Relaxed structures from a DFT study of interstitial H near the interface of HfO2/SiO2 on Si0.75Ge0.25(001) strained to Si

They can include metastable forms and reference structures, such as a clean host or a free molecule. Learned potentials proposed many of the starting structures, and made any amorphous part.

A periodic cell (Ge44H9Hf66O260Si200, charge +1), relaxed in HSE06:
579
Lattice="10.8885 10.8885 0 -10.8885 10.8885 0 1.0626 -0.3853 38.1647" pbc="T T T"
O -8.044 13.647 0.113
O 2.85 13.643 0.112
O -2.564 8.125 0.157
Si -1.407 9.262 0.206
Si -6.841 14.742 0.229
Si 4.053 14.74 0.23
O -2.559 19.016 0.167
Si -1.4 20.154 0.204
Si 1.599 1.739 0.335
Si 1.999 7.057 0.291
Si -6.797 9.394 0.288
Si 4.069 9.39 0.282
Si 1.601 12.629 0.334
Si 2.033 17.952 0.274
Si -3.678 6.977 0.407
Si -3.671 17.865 0.404
Si -1.748 3.56 0.501
Si -3.387 12.672 0.493
Si 7.5 12.682 0.498
Si -1.747 14.437 0.492
Si 0.249 8.133 1.507
Si 0.284 19.031 1.477
Si 3.059 5.497 1.64
Ge -5.29 8.18 1.642
Ge 5.593 8.178 1.625
Ge -8.057 10.939 1.551
Si -2.375 10.925 1.642
Ge 2.831 10.94 1.553
Si 8.517 10.933 1.641
Si -5.212 13.646 1.608
Si 5.682 13.659 1.623
Si 3.076 16.391 1.636
Ge -2.584 5.38 1.742
Ge -2.572 16.264 1.73
Ge 0.065 2.748 1.772
Ge 0.068 13.638 1.77
Si -6.589 12.253 2.941
Si 4.303 12.253 2.938
Si -1.016 17.648 2.905
Ge 1.549 4.209 3.003
Si -1.076 6.781 2.958
Si -9.366 9.52 2.977
Si 1.514 9.522 2.972
Ge -3.868 9.609 2.982
Ge 7.011 9.608 2.966
Ge 1.567 15.093 2.991
Si -3.976 4.093 3.143
Si -6.55 6.8 3.109
Si 4.326 6.814 3.096
Si -3.963 14.958 3.12
Si -1.124 1.287 3.181
Si -1.119 12.169 3.172
Ge -2.481 8.149 4.35
Ge -2.399 19.054 4.263
Si -2.543 2.715 4.428
Si 0.189 5.5 4.441
Si -7.972 8.198 4.37
Si 2.894 8.191 4.371
Si -5.278 10.925 4.381
Si 5.624 10.936 4.383
Ge -7.961 13.613 4.353
Si -2.54 13.587 4.426
Ge 2.942 13.617 4.356
Si 0.216 16.386 4.435
Si -5.24 5.473 4.521
Si -10.631 10.839 4.475
Si 0.257 10.837 4.477
Si -5.283 16.315 4.476
Si -3.619 17.488 5.595
Si 4.224 9.601 5.747
Si -1.162 4.093 5.786
Si 4.248 4.082 5.798
Si -3.848 6.828 5.827
Si 1.549 6.853 5.755
Si -6.605 9.545 5.772
Si -1.149 9.513 5.774
Si -3.912 12.247 5.753
Si -9.303 12.25 5.808
Si 1.58 12.264 5.797
Si 6.972 12.268 5.758
Si -1.129 14.954 5.766
Si 4.257 14.994 5.784
Si 1.573 17.739 5.751
Si -1.14 20.396 5.78
H 6.557 7.72 6.481
Ge -2.534 10.884 7.139
Ge 8.347 10.89 7.127
Ge -5.277 13.59 7.15
Si 0.202 2.727 7.161
Si -2.486 5.47 7.179
Ge 2.882 5.469 7.151
Ge 0.172 8.147 7.179
Si -5.233 8.193 7.168
Si -7.926 10.926 7.17
Si 2.933 10.959 7.191
Si 0.216 13.612 7.17
Ge 5.608 13.615 7.153
Si -2.428 16.298 7.207
Ge 2.904 16.367 7.164
Ge 0.194 19.034 7.173
Si 5.431 8.408 7.384
Si -1.158 1.363 8.525
Si -6.572 6.817 8.542
Si -1.158 12.255 8.523
Ge -3.896 4.125 8.553
Si 1.53 4.097 8.555
Si -1.173 6.796 8.605
Si 4.264 6.776 8.588
Si -3.886 9.534 8.564
Ge -9.321 9.57 8.553
Ge 1.549 9.572 8.553
Si 7.013 9.608 8.634
Si -6.603 12.252 8.593
Si 4.282 12.279 8.597
Ge -3.906 14.994 8.551
Si 1.534 15.002 8.552
Si -1.161 17.701 8.603
Si 2.941 2.79 9.903
Si -2.536 8.184 9.947
Si -5.202 10.912 9.939
Si 0.132 10.897 9.924
Si 11.028 10.891 9.915
Si 2.933 13.695 9.912
Si 0.199 5.446 9.956
Si -5.267 5.473 9.953
Si 5.635 5.465 9.965
Ge -7.925 8.171 9.959
Ge 2.938 8.189 9.983
Si 8.349 8.181 9.957
Si 5.667 10.965 9.985
Ge -2.531 13.581 9.96
Ge 8.355 13.586 9.954
Si 0.198 16.339 9.959
Si 1.544 1.395 11.132
Si 1.543 12.288 11.134
Si -1.191 4.112 11.289
Si -3.912 6.833 11.287
Si 1.544 6.802 11.344
Si 6.975 6.835 11.299
Si -6.517 9.556 11.291
Si 4.367 9.564 11.306
Si -1.193 15.003 11.29
Si 1.556 17.699 11.332
Si 4.297 4.109 11.363
Si -1.206 9.545 11.357
Si 9.687 9.549 11.357
Si -3.896 12.228 11.403
Si 6.999 12.258 11.43
Si 4.298 15.01 11.366
Ge 0.164 2.656 12.549
Ge -7.938 10.992 12.505
Ge 2.943 10.999 12.516
Ge 0.162 13.547 12.552
Ge -2.569 5.476 12.692
Si 2.971 5.537 12.711
Si 0.191 8.182 12.69
Ge -2.566 16.362 12.697
Si 2.967 16.429 12.713
Si 0.197 19.07 12.684
Ge -5.207 8.191 12.757
Ge 5.679 8.195 12.765
Si -2.561 10.863 12.807
Si 8.329 10.865 12.811
Si -5.236 13.619 12.767
Si 5.647 13.638 12.783
Ge 1.557 4.075 13.886
Si -9.253 9.594 13.872
Si 1.631 9.593 13.877
Ge 1.556 14.966 13.887
Si -1.163 6.848 14.078
Si -6.613 12.22 14.072
Si -1.129 12.204 14.067
Si 4.275 12.224 14.079
Si 9.763 12.205 14.068
Si -1.157 17.739 14.075
Si -6.661 6.919 14.192
Si 4.226 6.917 14.194
Si -3.918 14.992 14.16
Si 6.974 15.003 14.17
Ge -3.861 9.522 14.356
Ge 7.029 9.524 14.361
Si 2.63 2.501 15.235
Si 0.013 5.21 15.228
Si 2.626 13.391 15.238
Si 0.011 16.099 15.228
Si 0.541 0.174 15.299
Si -2.191 2.966 15.321
Si 0.537 11.063 15.303
Si -2.193 13.853 15.319
Si -7.641 8.775 15.35
Si 3.246 8.775 15.352
Si -5.843 10.423 15.393
Si 5.045 10.424 15.396
Si -5.057 5.766 15.461
Si 5.833 5.758 15.456
Si -2.643 7.831 15.639
Si 8.248 7.827 15.637
O 1.555 1.377 15.728
O 1.55 12.268 15.73
O -1.086 4.099 15.779
O -1.092 14.99 15.777
O 7.059 6.745 15.883
O -3.836 6.757 15.895
H 0.777 5.818 16.335
H 0.773 16.707 16.337
O 3.052 3.296 16.579
O 3.05 14.186 16.581
O 0.299 10.243 16.703
O -2.731 13.084 16.653
O 8.16 13.083 16.654
O 0.3 21.131 16.699
O 2.469 8.652 16.819
H -5.601 10.854 16.799
H 5.287 10.852 16.803
O 2.469 19.541 16.817
O 5.116 5.401 16.87
O 5.112 16.293 16.874
O -1.988 8.07 17.125
O -1.991 18.955 17.125
Si 1.273 9.364 17.68
Si 1.273 20.252 17.678
O -4.423 14.431 18.047
O 6.467 14.433 18.043
Si 2.581 3.38 18.124
Si 2.581 14.268 18.127
O 1.063 3.983 18.231
O -0.85 5.912 18.164
Si -3.036 13.603 18.157
Si 7.852 13.604 18.157
O 1.062 14.871 18.233
O -0.85 16.8 18.165
Si 5.309 4.644 18.278
Si 5.309 15.533 18.279
Si -1.099 7.498 18.367
O 0.331 8.251 18.372
Si -1.1 18.386 18.367
O 0.329 19.14 18.369
O -1.67 3.474 18.63
O -1.67 14.361 18.63
O -8.226 12.792 18.744
O 2.662 12.792 18.746
O 3.82 4.214 18.783
Si -0.392 4.488 18.809
O -8.929 10.267 18.826
O 1.961 10.267 18.829
O 3.821 15.101 18.786
Si -0.393 15.376 18.811
O -3.434 12.387 19.116
O 7.453 12.39 19.117
O -4.946 5.564 19.449
O 5.941 5.565 19.448
Si -8.835 11.643 19.682
Si 2.054 11.642 19.684
O -1.875 7.744 19.793
O -1.875 18.633 19.792
O 0.549 1.256 20.046
O 0.549 12.144 20.047
O -4.234 10.072 20.129
O 6.654 10.074 20.129
O -0.181 4.716 20.379
Si -3.368 11.432 20.405
Si 7.519 11.433 20.406
O -0.182 15.603 20.38
O -1.775 11.141 20.601
O 9.112 11.143 20.6
Si -4.516 5.185 20.967
O -7.972 11.463 21.026
O 2.917 11.463 21.027
Si -4.516 16.074 20.966
Si -0.512 1.024 21.215
O -3.077 4.528 21.244
Si -0.512 11.911 21.216
O -3.077 15.417 21.243
Si -1.7 7.983 21.39
Si -1.701 18.871 21.39
Hf -4.901 8.795 21.456
Hf 5.987 8.796 21.457
O -5.624 15.051 21.593
O 5.265 15.05 21.595
O -4.521 6.657 21.663
O 6.367 6.658 21.663
O 3.235 5.76 21.83
O -0.539 8.941 21.774
O -3.831 12.094 21.793
O 7.057 12.095 21.794
O 3.235 16.648 21.829
O -0.539 19.829 21.773
Hf -1.189 4.457 21.992
O -6.744 8.226 22.039
O 4.145 8.226 22.039
Hf -1.19 15.344 21.993
O -0.868 2.407 22.056
O -0.868 13.295 22.056
O -1.584 6.569 22.231
O -3.047 8.556 22.201
O 7.841 8.556 22.2
O -1.584 17.457 22.231
O 2.843 3.147 22.33
O 1.549 7.706 22.31
O 2.843 14.035 22.331
O 1.549 18.595 22.309
Si 3.875 4.37 22.355
Si 3.875 15.258 22.355
O 0.14 0.274 22.494
Si 3.008 7.189 22.532
O 0.141 11.162 22.495
Si 3.008 18.078 22.531
O -5.485 10.257 22.735
O 5.403 10.257 22.736
Hf -7.761 11.923 22.938
Hf 3.128 11.923 22.939
O 0.378 4.803 23.309
Hf 0.691 9.234 23.291
O 0.378 15.691 23.309
Hf 0.691 20.122 23.29
O -8.302 9.958 23.443
O 2.586 9.958 23.444
Hf -3.323 6.633 23.489
Hf -3.323 17.521 23.488
Hf -4.319 11.734 23.684
Hf 6.569 11.734 23.685
O -6.006 12.824 23.733
O 4.882 12.824 23.735
O 1.574 1.818 23.878
O 1.574 12.706 23.879
O 3.829 4.6 24.009
O -4.429 5.006 23.985
O 3.829 15.49 24.009
O -4.429 15.895 23.985
Hf -0.463 1.54 24.11
O -2.045 4.861 24.105
Hf -0.463 12.428 24.111
O -2.045 15.749 24.104
O 3.34 7.21 24.204
O -5.019 7.605 24.207
O 5.869 7.605 24.207
O -2.493 12.87 24.161
O 8.396 12.87 24.161
O 3.339 18.099 24.203
Hf 1.833 3.828 24.335
Hf -6.454 9.191 24.286
Hf 4.434 9.191 24.287
Hf 1.833 14.716 24.335
O 0.564 7.825 24.82
O 0.564 18.714 24.819
Hf -0.473 6.03 24.889
O -2.17 7.436 24.943
O -0.256 10.608 24.894
O 10.632 10.609 24.893
Hf -0.474 16.918 24.888
O -2.17 18.324 24.943
Hf 5.031 5.915 25.15
O -4.678 10.151 25.051
O 6.211 10.151 25.052
Hf 5.031 16.803 25.15
O -7.186 11.218 25.225
O 3.703 11.217 25.226
Hf -3.401 14.493 25.175
Hf 7.488 14.493 25.175
O 0.106 3.062 25.417
O 0.106 13.95 25.417
O 1.366 5.48 25.615
O 1.365 16.369 25.614
O -4.324 12.562 25.686
O 6.565 12.562 25.687
Hf -6.361 13.074 25.866
Hf 4.528 13.074 25.868
O 2.703 3.003 26.05
O 2.704 13.891 26.049
O -5.314 14.893 26.092
O 5.574 14.893 26.092
Hf 2.146 7.312 26.169
O -7.19 8.771 26.184
O 3.699 8.77 26.185
Hf 2.146 18.201 26.168
O -4.199 6.262 26.488
O 6.689 6.263 26.488
O 3.744 6.022 26.669
O -2.287 9.761 26.679
O 8.601 9.761 26.679
O 3.744 16.911 26.667
O -1.111 5.99 26.765
O -1.111 16.878 26.764
Hf -2.596 7.574 26.941
Hf 8.292 7.575 26.941
Hf -0.369 10.421 26.947
Hf 10.519 10.423 26.946
Hf -4.07 10.637 26.911
Hf 6.818 10.636 26.913
O 1.449 0.768 27.017
O 1.272 9.115 27.032
O 1.449 11.656 27.017
O 1.272 20.004 27.03
O -2.912 3.747 27.07
Hf -7.877 10.466 27.068
Hf 3.012 10.465 27.07
O -2.912 14.635 27.07
O -0.967 1.451 27.2
O -0.966 12.338 27.2
Hf 0.928 2.706 27.316
Hf 0.928 13.594 27.315
O -6.206 11.782 27.506
O 4.684 11.781 27.507
O -4.39 8.815 27.719
O 6.5 8.814 27.721
Hf -4.387 4.911 28.055
Hf -4.387 15.8 28.055
O 1.93 6.892 28.226
O -0.922 7.925 28.18
O 1.93 17.781 28.224
O -0.922 18.814 28.179
O -3.636 12.02 28.34
O 7.253 12.019 28.341
O -0.511 3.906 28.361
O -0.511 14.794 28.36
O 2.233 3.776 28.479
Hf -2.025 13.378 28.535
Hf 8.864 13.379 28.537
O 2.234 14.665 28.477
Hf 3.369 5.461 28.649
O -5.989 14.561 28.628
O 4.9 14.559 28.627
Hf 3.369 16.35 28.647
O -2.872 6.165 28.705
O -2.872 17.054 28.705
Hf -0.94 5.85 28.902
Hf -0.94 16.739 28.901
O -5.681 6.389 29.004
O 5.208 6.389 29.005
O -8.125 9.707 29.029
O 2.764 9.706 29.031
O -0.274 10.32 29.027
O 10.614 10.32 29.027
Hf 0.824 8.502 29.133
Hf 0.824 19.391 29.131
Hf -5.301 12.762 29.357
Hf 5.588 12.761 29.358
O 0.914 1.859 29.52
Hf -5.125 8.325 29.546
Hf 5.765 8.325 29.549
O 0.915 12.747 29.52
O -3.6 14.344 29.567
O 7.289 14.344 29.568
O -5.493 10.473 29.803
O 5.396 10.471 29.805
O -7.164 12.387 30.059
O 3.725 12.385 30.059
O 0.167 6.929 30.272
O 0.167 17.818 30.271
Hf 2.35 2.96 30.359
O -1.631 12.748 30.426
O 9.257 12.748 30.427
Hf 2.352 13.848 30.357
O 2.887 5.097 30.535
O -3.514 8.207 30.532
O 7.376 8.208 30.535
O 2.888 15.985 30.533
Hf -7.287 10.356 30.677
Hf 3.602 10.354 30.678
Hf -0.003 11.364 30.738
Hf 10.885 11.364 30.738
O -1.352 4.633 30.919
O -1.352 15.521 30.917
O 0.898 9.348 31.041
O 0.899 20.237 31.04
O -6.48 8.472 31.053
O 4.409 8.471 31.057
O -5.038 13.369 31.403
O 5.852 13.367 31.404
Hf -2.966 14.115 31.552
Hf 7.923 14.114 31.554
O 1.942 0.835 31.761
O 1.061 3.675 31.823
O 1.942 11.722 31.761
O 1.062 14.563 31.821
Si -0.309 4.481 32.129
Si -3.179 8.4 32.096
Si 7.711 8.4 32.099
Si -0.308 15.369 32.127
O 3.508 3.378 32.22
O -3.817 4.909 32.246
O 3.509 14.266 32.218
O -3.817 15.798 32.245
Hf 0.267 7.852 32.294
Hf 0.269 18.739 32.291
O 2.395 7.202 32.42
O -1.721 7.839 32.36
O -1.012 10.974 32.435
O 9.878 10.974 32.437
O 2.396 18.091 32.415
O -1.719 18.728 32.362
O -3.427 9.943 32.479
O 7.463 9.943 32.484
Hf 2.512 5.176 32.61
Hf 2.514 16.065 32.608
Si -6.063 13.476 32.669
Si 4.826 13.475 32.669
O 0.349 5.799 32.774
O -3.075 12.587 32.798
O 7.815 12.586 32.801
O 0.35 16.687 32.772
O -4.383 7.58 32.913
O 6.507 7.58 32.915
O -7.675 9.83 32.858
O 3.214 9.829 32.86
O -6.642 12 33.046
O 4.247 11.999 33.045
O 4.733 5.942 33.104
Hf -6.832 7.943 33.111
Hf 4.055 7.942 33.116
Si -2.48 11.125 33.081
Si 8.411 11.125 33.085
Si 2.741 11.35 33.147
Si -8.147 11.351 33.147
O 4.731 16.83 33.102
O -1.111 3.571 33.242
Si -4.51 5.93 33.248
Si 6.379 5.931 33.248
O -1.11 14.458 33.24
O -5.463 14.187 34.01
O 5.426 14.186 34.01
O 0.3 8.697 34.094
O 0.304 19.583 34.093
O 1.92 0.771 34.466
O 1.921 11.659 34.466
O 2.439 5.186 34.576
O 2.436 16.077 34.572
O -3.701 5.834 34.663
O -2.625 10.938 34.705
O 8.268 10.939 34.71
O -3.699 16.721 34.662
Si -0.903 3.416 34.896
Si -0.901 14.302 34.893
O 3.421 7.597 34.979
O 3.419 18.489 34.972
O 0.622 2.869 35.248
O 0.623 13.756 35.246
O -1.262 4.888 35.445
O -1.623 7.444 35.414
O -2.084 13.367 35.436
O 8.803 13.368 35.439
O -1.259 15.775 35.443
O -1.619 18.331 35.413
O 3.487 2.514 35.504
Si -0.128 8.117 35.523
O 3.488 13.403 35.503
Si -5.778 13.662 35.532
Si 5.112 13.659 35.532
Si -0.125 19.005 35.522
Si 1.956 1.938 35.595
Si -2.402 6.043 35.621
Si 2.445 6.436 35.592
Si 1.957 12.827 35.594
Si -2.398 16.93 35.618
Si 2.447 17.326 35.587
Si -3.08 12.109 35.713
Si 7.809 12.11 35.716
O -4.689 12.443 35.669
O 6.199 12.438 35.666
O 0.942 6.966 35.89
O 0.946 17.857 35.897
O -0.075 9.187 36.78
O -5.449 14.65 36.794
O 5.445 14.644 36.794
O -0.079 20.078 36.777
O 1.868 1.239 37.055
O 2.848 5.861 37.067
O -3.023 5.978 37.122
O 1.87 12.127 37.054
O 2.865 16.751 37.056
O -3.017 16.867 37.12
H 5.783 9.578 37.242
O -2.774 11.64 37.221
O 8.109 11.647 37.228
H -5.076 9.601 37.261
H -0.186 14.503 37.347
H -0.186 3.618 37.353
O -6.83 7.905 37.964
O 4.021 7.906 37.988
